Relaxed surfaces of Zn2MgO3 (Cmc21)

Miller indices refer to the conventional cell with roughly a = 9.8 Å, b = 5.6 Å, c = 5.2 Å. A slab's termination, or an adsorbate's site, needn't be the most stable one. Unless it was free, the lattice is the bulk crystal's, which may come from another functional.

A (100) slab (6 Mg, 18 O and 12 Zn atoms), relaxed in r2SCAN:
36
Lattice="5.182 0 0 0 5.6191 0 0 0 27.298" pbc="T T F"
O 0.65 1.848 7.189
O 3.241 3.771 7.189
Zn 2.484 2.075 7.384
Zn 5.075 3.544 7.384
Mg 0.003 0.907 8.749
Mg 2.594 4.712 8.749
O 3.223 0.94 8.788
O 0.632 4.679 8.788
O 0.612 1.857 10.387
Zn 2.6 1.884 10.42
Zn 0.009 3.736 10.42
O 3.203 3.763 10.387
Zn 0.01 0.937 12.021
O 3.205 0.94 12.035
O 0.614 4.679 12.035
Zn 2.601 4.682 12.021
O 0.614 1.885 13.649
Mg 2.587 1.867 13.649
O 3.205 3.734 13.649
Mg 5.178 3.752 13.649
Zn 0.01 0.937 15.277
O 3.205 0.94 15.263
O 0.614 4.679 15.263
Zn 2.601 4.682 15.277
O 0.612 1.857 16.911
Zn 2.6 1.884 16.878
Zn 0.009 3.736 16.878
O 3.203 3.763 16.911
Mg 0.003 0.907 18.549
O 3.223 0.94 18.51
O 0.632 4.679 18.51
Mg 2.594 4.712 18.549
Zn 2.484 2.075 19.914
Zn 5.075 3.544 19.914
O 0.65 1.848 20.109
O 3.241 3.771 20.109

A (110) slab (6 Mg, 18 O and 12 Zn atoms), relaxed in r2SCAN with the first 12 atoms held:
36
Lattice="5.182 0 0 0 5.6189 0 0 0 27.3091" pbc="T T F"
Zn 0.002 0.47 12.04
O 3.198 0.473 12.03
O 0.61 2.35 12.049
Mg 2.582 2.337 12.026
O 3.201 3.27 13.642
Mg 5.173 3.283 13.665
O 0.607 5.146 13.661
Zn 2.593 5.149 13.652
Zn 0.002 0.472 15.283
O 3.198 0.462 15.281
O 0.607 2.348 15.277
Zn 2.593 2.338 15.275
O 3.218 3.259 7.167
O 0.63 5.161 7.207
Mg 2.507 5.018 7.281
Zn 5.054 3.473 7.433
Zn 2.6 2.328 8.745
O 3.206 0.449 8.76
Mg 5.178 0.5 8.767
O 0.622 2.344 8.814
O 3.197 3.267 10.411
Zn 5.181 3.297 10.44
Zn 2.592 5.144 10.41
O 0.604 5.173 10.403
O 3.193 3.266 16.908
Zn 5.178 3.291 16.89
Mg 2.58 5.135 16.877
O 0.604 5.172 16.924
O 3.207 0.431 18.512
O 0.617 2.347 18.522
Mg 5.172 0.503 18.568
Zn 2.593 2.297 18.565
Zn 5.062 3.47 19.926
Zn 2.464 4.928 19.922
O 3.226 3.227 20.146
O 0.632 5.166 20.122

A (010) slab (8 Mg, 24 O and 16 Zn atoms), relaxed in r2SCAN:
48
Lattice="5.182 0 0 0 9.7321 0 0 0 23.718" pbc="T T F"
O 3.224 0 7.196
O 3.202 3.255 7.214
O 3.202 6.477 7.214
Mg 5.094 0 7.367
Zn 5.013 3.242 7.534
Zn 5.013 6.49 7.534
Zn 2.624 1.617 8.012
Mg 2.577 4.866 8.04
Zn 2.624 8.115 8.012
O 0.635 1.613 8.118
O 0.635 8.119 8.118
O 0.623 4.866 8.181
Zn 0.01 1.616 10.043
O 3.226 1.613 9.972
O 3.217 4.866 9.958
Zn 0.01 8.116 10.043
O 3.226 8.12 9.972
Mg 5.181 4.866 10.079
Mg 2.612 0 10.885
O 0.633 3.242 10.943
Zn 2.62 3.232 10.879
O 0.633 6.49 10.943
Zn 2.62 6.5 10.879
O 0.641 0 10.953
Mg 0.021 0 12.833
O 3.232 0 12.765
Zn 0.029 3.232 12.839
O 3.224 3.242 12.775
Zn 0.029 6.5 12.839
O 3.224 6.49 12.775
Mg 2.59 4.866 13.639
O 0.635 1.613 13.746
Zn 2.601 1.616 13.675
O 0.635 8.12 13.746
Zn 2.601 8.116 13.675
O 0.626 4.866 13.76
O 3.214 4.866 15.537
O 3.226 1.613 15.6
O 3.226 8.119 15.6
Zn 0.033 1.617 15.706
Mg 5.168 4.866 15.678
Zn 0.033 8.115 15.706
Zn 2.422 3.242 16.184
Zn 2.422 6.49 16.184
Mg 2.503 0 16.351
O 0.633 0 16.522
O 0.611 3.255 16.504
O 0.611 6.477 16.504

A (310) slab (8 Mg, 24 O and 16 Zn atoms), relaxed in r2SCAN:
48
Lattice="5.182 0 0 0 9.7324 0 0 0 23.6945" pbc="T T F"
O 0.612 0.813 7.185
O 0.626 4.075 7.213
O 0.611 7.296 7.211
Mg 2.492 4.04 7.347
Zn 2.43 0.8 7.512
Zn 2.426 7.303 7.511
Zn 0.033 2.451 8.002
Mg 5.18 5.679 8.039
Zn 0.02 8.924 8.011
O 3.224 2.432 8.098
O 3.217 5.66 8.093
O 3.222 8.917 8.159
O 0.634 2.426 9.966
Zn 2.601 2.431 10.02
O 0.622 5.683 9.951
Zn 2.594 5.666 10.024
O 0.639 8.941 9.979
Mg 2.6 8.914 10.055
Mg 0.02 0.823 10.891
O 3.231 0.807 10.928
Zn 0.033 4.05 10.869
O 3.225 4.051 10.924
Zn 0.032 7.312 10.875
O 3.225 7.287 10.924
O 0.634 0.815 12.77
Zn 2.623 0.816 12.825
Mg 2.611 4.043 12.803
O 0.64 4.059 12.766
O 0.634 7.311 12.771
Zn 2.623 7.286 12.82
Mg 0.009 5.684 13.639
Zn 0.01 2.435 13.674
O 3.225 2.439 13.729
O 3.23 5.658 13.715
Zn 0.003 8.932 13.671
O 3.213 8.916 13.743
O 0.631 5.681 15.535
O 0.633 2.434 15.596
O 0.626 8.938 15.602
Zn 2.624 2.414 15.693
Zn 2.611 5.675 15.684
Mg 2.589 8.92 15.655
Zn 5.021 4.066 16.183
Zn 5.017 7.295 16.183
Mg 5.083 0.825 16.348
O 3.217 0.791 16.481
O 3.203 4.053 16.51
O 3.202 7.302 16.483
